Relaxed structures from a DFT study of C on Al's site at the antiphase boundary on (110) in AlAs (F-43m)

They can include metastable forms and reference structures, such as a clean host or a free molecule. Learned potentials proposed many of the starting structures, and made any amorphous part.

A guest at one site (Al107As108C, charge +1), relaxed in r2SCAN:
216
Lattice="0 11.3577 0 -12.0466 0 0 0 0 36.3408" pbc="T T T"
Al -10.043 3.06 0.908
Al -6.023 3.074 0.923
Al -2.004 3.06 0.908
As -8.044 4.486 0.927
As -4.003 4.486 0.927
As 0 4.483 0.911
Al -10.038 8.73 0.935
Al -6.024 8.693 0.934
Al -2.009 8.73 0.935
As -8.021 10.132 0.907
As -4.026 10.132 0.907
As 0 10.147 1.009
Al -8.021 0.208 2.883
Al -4.026 0.208 2.883
As -10.035 1.617 2.924
As -6.024 1.634 2.933
As -2.012 1.617 2.925
Al 0 5.905 2.904
Al 0 0.237 3.01
Al -8.073 5.869 2.953
Al -3.974 5.869 2.953
As -6.024 7.247 2.968
As -10.065 7.353 2.991
As -1.982 7.353 2.991
Al -10.123 2.984 4.948
Al -1.925 2.984 4.948
Al -6.024 3.052 4.944
As -8.084 4.393 4.934
As -3.963 4.393 4.934
As 0 4.475 4.893
Al -6.023 8.72 4.933
As -8.012 10.152 4.877
As -4.035 10.152 4.877
Al -10.031 8.793 5.013
Al -2.016 8.793 5.013
As 0 10.323 5.227
As -10.312 1.293 6.912
As -1.735 1.293 6.912
As -6.024 1.523 6.905
As -10.031 7.212 6.893
As -6.023 7.194 6.89
As -2.016 7.212 6.893
Al -8.055 0.011 6.993
Al -3.993 0.011 6.993
C 0 0.095 7.007
Al -8.033 5.739 6.989
Al -4.014 5.739 6.989
Al 0 5.761 6.988
Al -0.001 10.121 8.66
Al -8.054 4.125 8.926
Al -3.993 4.125 8.926
As -10.094 2.629 8.996
As -1.953 2.629 8.996
Al 0 4.168 8.955
As -10.118 8.518 8.964
As -1.93 8.518 8.964
Al -8.014 9.84 8.985
Al -4.034 9.84 8.985
As -6.023 2.703 9.057
As -6.024 8.362 9.053
As 0 11.151 10.917
Al -10.038 1.19 11.018
Al -6.023 1.186 11.028
Al -2.008 1.19 11.018
As -8.087 5.468 11
As -3.961 5.468 11
As 0 5.477 11.032
Al -6.024 6.816 10.995
Al -10.08 6.935 10.963
Al -1.968 6.935 10.963
As -8.031 11.141 11.064
As -4.016 11.141 11.064
As -10.044 2.638 13.003
As -2.003 2.638 13.003
As -6.024 2.668 12.993
Al -8.049 4.072 13.027
Al -3.998 4.072 13.027
Al 0 4.064 13.043
As -10.041 8.316 12.993
As -6.024 8.281 12.99
As -2.006 8.316 12.993
Al 0 9.728 12.963
Al -8.023 9.717 13.051
Al -4.024 9.717 13.051
Al -10.039 1.208 15.024
Al -6.024 1.229 15.022
Al -2.008 1.208 15.024
As -8.037 5.474 15.034
As -4.01 5.474 15.034
As 0 5.473 15.042
Al -10.043 6.894 15.026
Al -6.024 6.885 15.033
Al -2.004 6.894 15.026
As 0 11.146 14.979
As -8.024 11.153 15.035
As -4.023 11.153 15.035
As -10.04 2.623 17.038
As -6.024 2.633 17.042
As -2.007 2.623 17.038
Al -8.035 4.049 17.042
Al -4.012 4.049 17.042
Al 0 4.046 17.047
As -10.039 8.313 17.035
As -6.024 8.307 17.042
As -2.009 8.313 17.035
Al -8.028 9.733 17.046
Al -4.019 9.733 17.046
Al 0 9.733 17.012
As -8.034 5.468 19.042
As -4.013 5.468 19.042
As 0 5.468 19.044
As -8.03 11.147 19.047
As -4.017 11.147 19.047
As 0 11.143 19.025
Al -10.04 1.206 19.063
Al -6.024 1.21 19.065
Al -2.007 1.206 19.063
Al -10.04 6.89 19.06
Al -6.024 6.885 19.064
Al -2.007 6.89 19.06
Al -8.033 4.045 21.049
Al -4.014 4.045 21.049
Al 0 9.724 21.04
As -10.04 2.625 21.083
As -6.024 2.628 21.084
As -2.007 2.625 21.083
Al 0 4.045 21.05
As -10.039 8.305 21.082
As -6.024 8.303 21.085
As -2.008 8.305 21.082
Al -8.031 9.722 21.051
Al -4.016 9.722 21.051
As -8.033 5.457 23.045
As -4.014 5.457 23.045
As 0 5.457 23.046
As -8.031 11.136 23.046
As -4.016 11.136 23.046
As 0 11.134 23.041
Al -10.04 1.183 23.094
Al -6.024 1.185 23.095
Al -2.007 1.183 23.094
Al -10.04 6.864 23.094
Al -6.024 6.861 23.096
Al -2.007 6.864 23.094
As -10.04 2.716 25.063
As -6.024 2.718 25.063
As -2.007 2.716 25.063
As -10.039 8.397 25.063
As -6.024 8.395 25.063
As -2.008 8.397 25.063
Al -8.033 4.178 25.153
Al -4.014 4.178 25.153
Al 0 4.177 25.154
Al -8.031 9.857 25.154
Al -4.016 9.857 25.154
Al 0 9.858 25.153
Al -8.031 0.087 27.138
Al -4.017 0.087 27.139
Al 0 0.085 27.145
Al -8.033 5.765 27.139
Al -4.014 5.765 27.139
Al 0 5.766 27.138
As -10.039 1.546 27.231
As -6.024 1.549 27.231
As -2.008 1.546 27.231
As -10.04 7.227 27.231
As -6.024 7.224 27.231
As -2.007 7.227 27.231
Al -10.04 3.08 29.197
Al -6.024 3.083 29.196
Al -2.007 3.08 29.197
As -8.033 4.487 29.25
As -4.014 4.487 29.25
As 0 4.487 29.248
Al -10.04 8.759 29.199
Al -6.024 8.757 29.196
Al -2.008 8.759 29.199
As -8.031 10.164 29.247
As -4.016 10.164 29.247
As 0 10.166 29.26
Al -8.03 0.221 31.239
Al -4.017 0.221 31.239
As -10.04 1.636 31.21
As -6.024 1.641 31.208
As -2.007 1.636 31.21
Al -8.034 5.899 31.244
Al -4.013 5.899 31.244
Al 0 5.9 31.242
As -10.04 7.32 31.215
As -6.024 7.315 31.21
As -2.007 7.32 31.215
Al 0 0.218 31.261
Al -10.041 3.051 33.227
Al -6.024 3.059 33.226
Al -2.006 3.051 33.227
As 0 4.473 33.247
Al -10.04 8.74 33.234
Al -6.024 8.734 33.226
Al -2.007 8.74 33.234
As -8.029 10.156 33.246
As -4.018 10.156 33.246
As -8.035 4.474 33.252
As -4.012 4.474 33.252
As 0 10.159 33.285
Al -8.023 0.212 35.246
Al -4.024 0.212 35.246
Al -8.037 5.895 35.249
Al -4.01 5.895 35.249
Al 0 5.898 35.239
As -6.024 7.306 35.248
Al 0 0.211 35.302
As -10.038 1.628 35.255
As -6.024 1.647 35.256
As -2.009 1.628 35.255
As -10.042 7.321 35.259
As -2.005 7.321 35.259

A guest at one site (Al107As108C, charge +1), relaxed in r2SCAN:
216
Lattice="0 11.3577 0 -12.0466 0 0 0 0 36.3408" pbc="T T T"
Al -6.017 3.045 0.901
Al -2.015 3.045 0.901
As -8.024 4.465 0.888
As -4.016 4.467 0.894
As -0.008 4.465 0.888
Al -10.04 8.751 0.918
As -4.016 10.098 0.929
Al -10.039 3.09 0.984
Al -6.063 8.716 0.963
Al -1.969 8.715 0.963
As -12.023 10.199 0.959
As -8.056 10.199 0.959
Al -4.016 0.185 2.897
As -6.007 1.628 2.927
As -2.025 1.628 2.927
Al -11.969 5.816 2.909
Al -8.11 5.816 2.909
Al -4.016 5.859 2.901
As -10.04 7.316 2.931
Al -12.045 0.269 2.977
Al -8.034 0.269 2.977
As -6.066 7.224 2.968
As -1.966 7.224 2.969
As -10.039 1.813 3.201
Al -6.077 3.023 4.937
Al -1.956 3.023 4.937
C -10.04 3.059 4.915
As -11.769 4.273 4.886
As -8.31 4.272 4.886
As -4.016 4.441 4.888
Al -6.022 8.714 4.922
Al -2.01 8.714 4.922
Al -10.039 8.753 4.93
As -8.018 10.135 4.892
As -4.016 10.122 4.88
As -0.015 10.135 4.892
As -10.039 1.717 6.584
As -6.051 7.159 6.842
As -1.982 7.159 6.842
Al -12.014 0.162 6.916
Al -8.065 0.162 6.916
As -6.008 1.533 6.906
As -2.024 1.533 6.905
As -10.039 7.23 6.885
Al -4.016 0.049 6.978
Al -11.979 5.703 6.965
Al -8.099 5.703 6.965
Al -4.016 5.738 6.975
As -10.039 2.719 8.903
Al -4.016 9.812 8.936
Al -11.997 9.907 8.93
Al -8.083 9.907 8.93
Al -8.028 4.172 8.965
Al -4.016 4.184 8.968
Al -0.004 4.172 8.965
As -10.04 8.401 9.044
As -6.076 8.398 8.983
As -1.957 8.398 8.983
As -6.02 2.719 9.057
As -2.013 2.719 9.057
Al -10.04 1.187 10.942
Al -6.013 1.179 11.013
Al -2.019 1.179 11.013
As -4.016 5.497 11.042
Al -10.04 6.868 11.019
Al -6.042 6.888 10.99
Al -1.991 6.888 10.99
As -8.032 11.146 11.041
As -4.016 11.11 11.034
As -0.001 11.146 11.041
As -12.045 5.462 11.051
As -8.034 5.462 11.051
As -10.04 2.627 12.96
As -6.016 2.632 13.004
As -2.017 2.632 13.004
Al -8.03 4.043 13.045
Al -0.002 4.043 13.045
Al -4.016 4.066 13.041
As -10.039 8.31 13.013
As -6.029 8.311 13.003
As -2.003 8.311 13.003
Al -12.045 9.728 13.048
Al -8.034 9.728 13.048
Al -4.016 9.721 13.05
Al -10.04 1.211 15.009
Al -6.02 1.213 15.035
Al -2.013 1.213 15.035
As -8.033 5.464 15.042
As -4.016 5.473 15.044
As 0 5.464 15.042
Al -10.04 6.884 15.038
Al -6.027 6.887 15.031
Al -2.005 6.887 15.031
As -4.016 11.146 15.043
As -8.031 11.154 15.038
As -0.002 11.154 15.038
As -10.04 2.625 17.032
As -6.023 2.628 17.049
As -2.01 2.628 17.049
As -10.04 8.307 17.047
As -6.026 8.306 17.044
As -2.006 8.306 17.044
Al -8.032 9.73 17.048
Al 0 9.73 17.048
Al -8.032 4.047 17.051
Al 0 4.047 17.051
Al -4.016 4.051 17.052
Al -4.016 9.726 17.051
As -8.032 11.147 19.05
As -0.001 11.147 19.05
Al -10.04 1.208 19.061
Al -6.023 1.207 19.07
Al -2.009 1.207 19.07
As -8.033 5.467 19.051
As -4.016 5.47 19.052
As 0 5.467 19.051
Al -10.04 6.887 19.07
Al -6.025 6.887 19.068
Al -2.007 6.887 19.068
As -4.016 11.145 19.052
As -10.04 2.625 21.085
As -6.024 2.627 21.09
As -2.009 2.627 21.09
Al -8.032 4.044 21.055
Al -4.016 4.045 21.056
Al 0 4.044 21.055
As -10.04 8.306 21.091
As -6.025 8.306 21.09
As -2.008 8.306 21.09
Al -8.032 9.724 21.055
Al -4.016 9.722 21.056
Al 0 9.724 21.055
Al -10.04 1.186 23.099
Al -6.024 1.185 23.1
Al -2.009 1.185 23.1
As -8.032 5.457 23.051
As -4.016 5.459 23.051
As 0 5.457 23.051
Al -10.04 6.864 23.1
Al -6.025 6.864 23.1
Al -2.008 6.864 23.1
As -8.032 11.138 23.052
As -4.016 11.136 23.051
As -0.001 11.138 23.052
As -10.04 2.718 25.073
As -6.024 2.719 25.068
As -2.009 2.719 25.068
As -10.04 8.398 25.067
As -6.025 8.397 25.068
As -2.008 8.397 25.068
Al -8.032 4.179 25.158
Al -4.016 4.18 25.157
Al -0.001 4.179 25.158
Al -8.032 9.858 25.158
Al -4.016 9.857 25.157
Al 0 9.858 25.158
Al -8.032 0.087 27.144
Al -4.016 0.087 27.142
Al -0.001 0.087 27.144
Al -8.033 5.767 27.142
Al -4.016 5.769 27.142
Al 0 5.767 27.142
As -10.04 1.546 27.242
As -6.024 1.548 27.234
As -2.009 1.548 27.234
As -10.04 7.229 27.235
As -6.025 7.228 27.236
As -2.007 7.228 27.236
Al -10.04 3.078 29.213
Al -6.023 3.082 29.197
Al -2.01 3.082 29.197
Al -10.04 8.761 29.199
Al -6.026 8.761 29.201
Al -2.007 8.761 29.201
As -8.032 4.485 29.25
As -4.016 4.489 29.25
As 0 4.485 29.25
As -8.033 10.169 29.257
As -4.016 10.164 29.252
As 0 10.169 29.257
Al -8.032 0.226 31.25
Al -4.016 0.222 31.242
Al -0.001 0.226 31.25
As -10.04 1.643 31.24
As -6.022 1.642 31.211
As -2.01 1.642 31.211
Al -8.033 5.896 31.242
Al -4.016 5.903 31.241
Al 0.001 5.896 31.242
As -10.04 7.316 31.211
As -6.027 7.317 31.215
As -2.005 7.317 31.215
Al -6.017 3.057 33.229
Al -2.016 3.057 33.229
Al -10.04 8.74 33.222
Al -6.028 8.739 33.23
Al -2.004 8.739 33.23
As -4.016 10.148 33.245
Al -10.04 3.056 33.27
As -8.03 4.472 33.252
As -4.016 4.488 33.254
As -0.002 4.472 33.252
As -12.045 10.16 33.257
As -8.035 10.16 33.257
As -6.015 1.62 35.246
As -2.017 1.62 35.246
Al -12.045 5.905 35.233
Al -8.034 5.905 35.233
Al -4.016 5.914 35.249
Al -8.031 0.214 35.259
Al -4.016 0.182 35.256
Al -0.002 0.214 35.259
As -10.04 1.633 35.322
As -10.04 7.329 35.251
As -6.035 7.332 35.265
As -1.997 7.332 35.265

A guest at one site (Al107As108C, charge +1), relaxed in r2SCAN:
216
Lattice="0 11.3577 0 -12.0466 0 0 0 0 36.3408" pbc="T T T"
Al -10.109 2.989 0.915
Al -6.023 3.032 0.913
Al -1.938 2.989 0.915
As -8.071 4.404 0.929
As -3.975 4.404 0.929
As 0 4.479 0.893
Al -6.023 8.696 0.918
As -8.015 10.142 0.887
As -4.032 10.142 0.887
Al -10.049 8.791 0.989
Al -1.998 8.791 0.989
As 0 10.352 1.17
Al -8.077 0.165 2.887
Al -3.969 0.165 2.887
C 0 0.212 2.885
As -10.309 1.43 2.919
As -1.737 1.43 2.919
As -6.023 1.603 2.921
Al -8.039 5.857 2.895
Al -4.008 5.857 2.896
Al 0 5.89 2.891
As -10.036 7.298 2.937
As -6.023 7.268 2.932
As -2.011 7.298 2.937
As 0 10.368 4.604
As -8.078 4.391 4.842
As -3.969 4.392 4.843
Al -10.12 2.996 4.922
Al -6.023 3.047 4.917
Al -1.927 2.996 4.922
As 0 4.485 4.883
Al -6.023 8.719 4.924
Al -10.055 8.825 4.859
Al -1.991 8.825 4.859
As -8.014 10.154 4.889
As -4.033 10.154 4.888
As -10.068 7.273 6.83
As -1.978 7.273 6.83
Al 0 0.094 6.863
As -10.035 1.53 6.904
As -6.023 1.548 6.89
As -2.012 1.529 6.904
Al -8.079 5.75 6.927
Al -3.968 5.751 6.927
As -6.023 7.17 6.854
Al -8.019 0.08 6.992
Al -4.028 0.08 6.992
Al 0 5.784 6.978
Al -8.049 4.198 8.945
Al -3.997 4.198 8.945
Al 0 9.822 8.874
As -6.023 2.751 9.034
Al 0 4.19 8.96
As -10.036 8.391 9.019
As -6.023 8.358 9.021
As -2.011 8.391 9.02
Al -8.019 9.84 8.956
Al -4.027 9.84 8.956
As -10.044 2.724 9.051
As -2.003 2.724 9.051
Al -10.038 1.177 11.007
Al -6.023 1.2 11.004
Al -2.009 1.177 11.007
Al -10.041 6.864 11.007
Al -6.023 6.856 11.013
Al -2.006 6.864 11.007
As -8.023 11.136 11.046
As -4.023 11.136 11.046
As 0 11.128 10.98
As -8.035 5.458 11.052
As -4.011 5.458 11.052
As 0 5.459 11.06
As -10.04 2.618 13.009
As -6.023 2.627 13.012
As -2.006 2.618 13.009
As -10.038 8.311 13.002
As -6.023 8.303 13.009
As -2.008 8.311 13.002
Al 0 9.727 13.012
Al -8.034 4.039 13.05
Al -4.012 4.039 13.05
Al 0 4.037 13.055
Al -8.027 9.725 13.05
Al -4.02 9.725 13.05
Al -10.04 1.202 15.037
Al -6.023 1.206 15.039
Al -2.007 1.202 15.037
As -8.034 5.465 15.044
As -4.013 5.465 15.044
As 0 5.466 15.046
Al -10.04 6.887 15.032
Al -6.023 6.882 15.036
Al -2.006 6.887 15.032
As -8.03 11.143 15.049
As -4.017 11.143 15.049
As 0 11.14 15.023
As -10.039 8.303 17.048
As -2.008 8.303 17.048
Al 0 9.724 17.041
As -10.04 2.623 17.05
As -6.023 2.626 17.051
As -2.007 2.623 17.05
Al -8.033 4.045 17.053
Al -4.014 4.045 17.053
Al 0 4.046 17.055
As -6.023 8.3 17.051
Al -8.03 9.723 17.055
Al -4.016 9.723 17.055
As 0 11.141 19.048
Al -10.039 1.204 19.072
Al -6.023 1.206 19.072
Al -2.007 1.204 19.072
As -8.032 5.465 19.055
As -4.014 5.465 19.055
As 0 5.465 19.056
Al -10.04 6.885 19.071
Al -6.023 6.882 19.072
Al -2.007 6.885 19.071
As -8.031 11.144 19.055
As -4.016 11.144 19.055
As -10.04 2.624 21.093
As -6.023 2.626 21.093
As -2.007 2.624 21.093
Al -8.032 4.042 21.058
Al -4.015 4.042 21.058
Al 0 4.043 21.058
As -10.039 8.305 21.093
As -6.023 8.303 21.093
As -2.008 8.305 21.093
Al -8.031 9.722 21.058
Al -4.016 9.722 21.058
Al 0 9.723 21.057
Al -10.039 1.184 23.102
Al -6.023 1.186 23.102
Al -2.007 1.184 23.102
As -8.032 5.458 23.055
As -4.015 5.458 23.055
As 0 5.458 23.054
Al -10.039 6.865 23.102
Al -6.023 6.862 23.101
Al -2.007 6.864 23.102
As -8.031 11.137 23.054
As -4.016 11.137 23.054
As 0 11.135 23.059
As -10.04 2.719 25.071
As -6.023 2.723 25.07
As -2.007 2.719 25.071
As -10.039 8.399 25.073
As -6.023 8.397 25.07
As -2.008 8.399 25.073
Al -8.033 4.181 25.161
Al -4.014 4.181 25.161
Al 0 4.181 25.16
Al -8.03 9.859 25.159
Al -4.017 9.859 25.159
Al 0 9.858 25.169
Al -8.029 0.092 27.141
Al -4.017 0.092 27.141
Al -8.034 5.77 27.146
Al -4.013 5.77 27.146
Al 0 5.771 27.143
Al 0 0.087 27.162
As -10.039 1.549 27.237
As -2.008 1.549 27.237
As -6.023 1.554 27.237
As -10.04 7.233 27.242
As -6.023 7.228 27.238
As -2.007 7.233 27.242
Al -10.041 3.081 29.199
Al -6.023 3.089 29.199
Al -2.006 3.081 29.199
Al -10.039 8.768 29.207
Al -6.023 8.764 29.198
Al -2.008 8.768 29.207
As -8.035 4.49 29.257
As -4.012 4.49 29.257
As 0 4.489 29.253
As -8.029 10.172 29.252
As -4.017 10.172 29.252
As 0 10.173 29.285
Al -8.024 0.225 31.244
Al -4.022 0.225 31.244
As -10.038 1.639 31.216
As -2.009 1.639 31.215
As -6.023 1.655 31.218
Al -8.035 5.908 31.245
Al -4.011 5.908 31.245
Al 0 5.908 31.238
As -10.042 7.328 31.222
As -6.023 7.316 31.209
As -2.005 7.328 31.222
Al 0 0.224 31.289
Al -10.04 3.073 33.214
Al -6.023 3.082 33.232
Al -2.006 3.073 33.214
As 0 4.493 33.248
Al -10.039 8.741 33.243
Al -6.023 8.71 33.237
Al -2.007 8.741 33.243
As -8.023 10.144 33.243
As -4.023 10.144 33.243
As -8.042 4.498 33.261
As -4.005 4.498 33.261
As 0 10.159 33.327
Al -8.023 0.211 35.226
Al -4.024 0.211 35.226
As -10.03 1.634 35.225
As -6.023 1.637 35.234
As -2.017 1.634 35.225
Al 0 5.916 35.241
Al 0 0.259 35.316
Al -8.068 5.885 35.284
Al -3.978 5.885 35.284
As -6.023 7.271 35.266
As -10.064 7.366 35.298
As -1.982 7.366 35.298

A guest at one site (Al107As108C, charge +1), relaxed in r2SCAN:
216
Lattice="0 11.3577 0 -12.0466 0 0 0 0 36.3408" pbc="T T T"
C -10.039 3.049 0.893
Al -6.069 3.002 0.905
Al -1.963 3.002 0.905
As -11.776 4.269 0.889
As -8.302 4.268 0.889
As -4.016 4.445 0.893
Al -10.039 8.724 0.907
Al -6.027 8.692 0.907
Al -2.005 8.692 0.907
As -8.025 10.127 0.889
As -4.016 10.109 0.89
As -0.007 10.127 0.889
As -10.039 1.825 2.617
Al -12.037 0.278 2.801
Al -8.041 0.278 2.801
Al -4.016 0.184 2.878
As -6.008 1.627 2.927
As -2.024 1.627 2.927
Al -11.971 5.821 2.88
Al -8.107 5.821 2.88
Al -4.016 5.871 2.886
As -6.066 7.239 2.891
As -1.965 7.239 2.891
As -10.039 7.317 2.928
Al -10.039 3.094 4.84
As -4.016 10.116 4.848
As -12.016 10.224 4.819
As -8.063 10.224 4.819
Al -6.017 3.069 4.937
Al -2.015 3.069 4.937
As -8.028 4.469 4.89
As -4.016 4.478 4.884
As -0.004 4.469 4.891
Al -10.039 8.781 4.923
Al -6.065 8.753 4.876
Al -1.967 8.753 4.876
As -10.039 1.525 6.815
As -6.018 1.534 6.882
As -2.013 1.534 6.882
As -10.039 7.243 6.877
As -6.038 7.247 6.862
As -1.994 7.247 6.862
Al -8.03 0.082 6.963
Al -4.016 0.059 6.962
Al -0.002 0.081 6.963
Al -12.044 5.78 6.984
Al -8.035 5.78 6.984
Al -4.016 5.795 6.969
As -10.039 2.716 8.991
As -6.017 2.722 9.038
As -2.015 2.722 9.038
Al -8.029 4.178 8.951
Al -4.016 4.196 8.952
Al -0.003 4.178 8.951
As -10.039 8.399 9.049
As -6.027 8.398 9.039
As -2.005 8.398 9.039
Al -12.045 9.857 8.955
Al -8.033 9.857 8.955
Al -4.016 9.853 8.958
Al -10.039 1.191 10.989
Al -6.021 1.19 11.013
Al -2.011 1.19 11.013
Al -10.039 6.859 11.016
Al -6.027 6.861 11.011
Al -2.005 6.861 11.011
As -8.031 11.145 11.049
As -0.001 11.144 11.049
As -8.033 5.452 11.054
As -4.016 5.46 11.058
As 0.001 5.452 11.054
As -4.016 11.138 11.054
As -10.039 2.624 13.002
As -6.023 2.627 13.017
As -2.009 2.627 13.017
As -10.039 8.307 13.013
As -6.026 8.306 13.011
As -2.006 8.306 13.011
Al -8.032 9.726 13.05
Al 0 9.726 13.05
Al -8.032 4.042 13.056
Al -4.016 4.045 13.058
Al 0 4.042 13.056
Al -4.016 9.722 13.053
Al -10.039 1.206 15.034
Al -6.023 1.205 15.042
Al -2.009 1.205 15.042
Al -10.039 6.886 15.04
Al -6.025 6.886 15.039
Al -2.007 6.886 15.039
As -8.032 5.466 15.052
As -4.016 5.469 15.053
As 0 5.466 15.052
As -8.031 11.145 15.05
As -4.016 11.143 15.052
As 0 11.145 15.05
As -10.039 2.624 17.053
As -6.023 2.625 17.056
As -2.008 2.625 17.056
Al -8.032 4.046 17.058
Al -4.016 4.047 17.058
Al 0 4.046 17.058
As -10.039 8.304 17.057
As -6.025 8.304 17.056
As -2.007 8.304 17.056
Al -8.032 9.726 17.057
Al -4.016 9.724 17.058
Al 0 9.726 17.057
Al -10.039 1.206 19.076
Al -6.023 1.206 19.076
Al -2.009 1.206 19.076
As -8.032 5.465 19.06
As -4.016 5.467 19.061
As 0 5.465 19.06
Al -10.039 6.885 19.076
Al -6.025 6.885 19.076
Al -2.007 6.885 19.076
As -8.031 11.145 19.06
As -4.016 11.144 19.06
As 0 11.145 19.06
As -10.039 2.625 21.102
As -6.024 2.627 21.098
As -2.008 2.627 21.098
Al -8.032 4.043 21.062
Al -4.016 4.044 21.061
Al 0 4.043 21.062
As -10.039 8.306 21.098
As -6.025 8.305 21.099
As -2.007 8.305 21.099
Al -8.032 9.724 21.062
Al -4.016 9.722 21.061
Al 0 9.724 21.062
Al -10.039 1.186 23.112
Al -6.023 1.185 23.104
Al -2.009 1.185 23.104
As -8.033 5.458 23.059
As -4.016 5.461 23.058
As 0.001 5.458 23.059
Al -10.039 6.865 23.104
Al -6.025 6.865 23.105
Al -2.007 6.865 23.105
As -8.032 11.138 23.061
As -4.016 11.136 23.058
As 0 11.138 23.061
As -10.039 2.718 25.091
As -6.023 2.721 25.072
As -2.009 2.721 25.072
As -10.039 8.4 25.074
As -6.025 8.399 25.076
As -2.007 8.399 25.076
Al -8.031 4.179 25.162
Al -4.016 4.182 25.161
Al -0.001 4.179 25.162
Al -8.032 9.861 25.165
Al -4.016 9.858 25.162
Al 0 9.861 25.165
Al -4.016 0.091 27.144
Al -8.032 5.766 27.145
Al -4.016 5.772 27.144
Al 0.001 5.766 27.145
Al -8.031 0.093 27.15
Al -0.001 0.093 27.15
As -6.022 1.553 27.239
As -2.01 1.553 27.239
As -10.039 7.228 27.239
As -6.027 7.228 27.243
As -2.005 7.228 27.243
As -10.039 1.548 27.264
Al -10.039 3.078 29.242
Al -6.017 3.084 29.201
Al -2.015 3.084 29.201
Al -10.039 8.765 29.194
Al -6.028 8.765 29.203
Al -2.004 8.765 29.203
As -4.016 10.161 29.25
As -8.031 4.483 29.257
As -4.016 4.503 29.26
As -0.001 4.483 29.257
As -12.044 10.173 29.262
As -8.035 10.173 29.262
As -6.015 1.625 31.206
As -2.017 1.625 31.206
Al -12.045 5.912 31.231
Al -8.034 5.912 31.231
Al -4.016 5.923 31.248
As -10.039 7.332 31.213
As -6.035 7.336 31.227
As -1.996 7.336 31.227
Al -8.031 0.224 31.255
Al -4.016 0.191 31.252
Al -0.001 0.224 31.256
As -10.039 1.64 31.29
Al -6.016 3.049 33.208
Al -2.016 3.049 33.208
As -8.022 4.47 33.225
As -4.016 4.473 33.232
As -0.01 4.47 33.225
Al -10.039 8.756 33.224
Al -10.039 3.097 33.299
Al -6.062 8.723 33.269
Al -1.97 8.723 33.269
As -4.016 10.105 33.263
As -12.022 10.204 33.292
As -8.057 10.204 33.292
Al -4.016 0.179 35.239
As -6.007 1.628 35.227
As -2.025 1.628 35.227
Al -11.974 5.822 35.243
Al -8.105 5.822 35.243
Al -4.016 5.866 35.239
As -10.039 7.318 35.232
Al -12.04 0.271 35.31
Al -8.039 0.271 35.31
As -6.064 7.238 35.271
As -1.968 7.238 35.271
As -10.039 1.827 35.511
